Relaxed structures from a DFT study of these cases:
- Ag on Al's site in CuAl2 (I4/mcm)
- Ag on Cu's site in CuAl2 (I4/mcm)
- dissolved Ag in CuAl2 (I4/mcm)
- Ag migration by the vacancy mechanism in CuAl2 (I4/mcm)

They can include metastable forms and reference structures, such as a clean host or a free molecule. Learned potentials proposed many of the starting structures, and made any amorphous part.

The perfect supercell (64 Al and 32 Cu atoms), relaxed in r2SCAN:
96
Lattice="0 -12.0013 0 12.0013 0 0 -6.0007 -6.0007 9.6022" pbc="T T T"
Al 3.946 -11.052 0
Al 9.947 -11.052 -0.001
Al 0.952 -9.957 -0.001
Al 6.952 -9.957 -0.001
Al 5.041 -8.046 -0.001
Al 11.042 -8.046 0
Al 2.047 -6.951 0
Al 8.047 -6.951 -0.001
Al 3.946 -5.051 -0.001
Al 9.947 -5.051 0
Al 0.952 -3.956 -0.001
Al 6.952 -3.956 -0.001
Al 5.041 -2.045 0
Al 11.042 -2.045 -0.001
Al 2.046 -0.95 -0.001
Al 8.047 -0.95 0
Cu -0.004 -12.002 1.2
Cu 5.997 -12.002 1.2
Cu 2.997 -9.001 1.2
Cu 8.997 -9.001 1.2
Cu -0.004 -6.001 1.2
Cu 5.997 -6.001 1.2
Cu 2.996 -3.001 1.2
Cu 8.997 -3 1.2
Al 3.952 -12.957 2.4
Al 9.953 -12.957 2.4
Al 2.041 -11.046 2.4
Al 8.041 -11.046 2.4
Al -0.954 -9.951 2.4
Al 5.047 -9.951 2.4
Al 0.946 -8.051 2.4
Al 6.947 -8.051 2.4
Al 3.952 -6.956 2.4
Al 9.953 -6.956 2.4
Al 2.041 -5.045 2.4
Al 8.041 -5.045 2.4
Al -0.954 -3.95 2.4
Al 5.047 -3.95 2.4
Al 0.946 -2.051 2.4
Al 6.947 -2.051 2.4
Cu -0.004 -12.002 3.6
Cu 5.997 -12.002 3.6
Cu 2.996 -9.001 3.6
Cu 8.997 -9.001 3.6
Cu -0.004 -6.001 3.6
Cu 5.997 -6.001 3.6
Cu 2.996 -3.001 3.6
Cu 8.997 -3.001 3.6
Al -0.96 -14.046 4.801
Al 5.041 -14.046 4.801
Al 2.046 -12.951 4.801
Al 8.047 -12.951 4.801
Al -2.054 -11.052 4.801
Al 3.946 -11.052 4.801
Al 0.951 -9.957 4.801
Al 6.952 -9.957 4.801
Al -0.96 -8.046 4.801
Al 5.041 -8.046 4.801
Al 2.046 -6.951 4.801
Al 8.047 -6.951 4.8
Al -2.054 -5.051 4.801
Al 3.946 -5.051 4.8
Al 0.951 -3.956 4.801
Al 6.952 -3.956 4.801
Cu -3.004 -15.002 6.001
Cu 2.996 -15.002 6.001
Cu -0.004 -12.002 6.001
Cu 5.997 -12.002 6.001
Cu -3.004 -9.001 6.001
Cu 2.996 -9.001 6.001
Cu -0.004 -6.001 6.001
Cu 5.997 -6.001 6.001
Al -0.954 -15.952 7.201
Al 5.047 -15.951 7.201
Al 0.946 -14.052 7.201
Al 6.947 -14.052 7.201
Al -2.049 -12.957 7.201
Al 3.952 -12.957 7.201
Al -3.96 -11.046 7.201
Al 2.041 -11.046 7.201
Al -0.954 -9.951 7.201
Al 5.047 -9.951 7.201
Al 0.946 -8.051 7.201
Al 6.947 -8.051 7.201
Al -2.049 -6.956 7.201
Al 3.952 -6.957 7.201
Al -3.96 -5.045 7.201
Al 2.041 -5.045 7.201
Cu -3.004 -15.002 8.402
Cu 2.996 -15.002 8.401
Cu -0.004 -12.002 8.401
Cu 5.997 -12.002 8.402
Cu -3.004 -9.001 8.401
Cu 2.996 -9.001 8.402
Cu -0.004 -6.001 8.402
Cu 5.997 -6.001 8.401
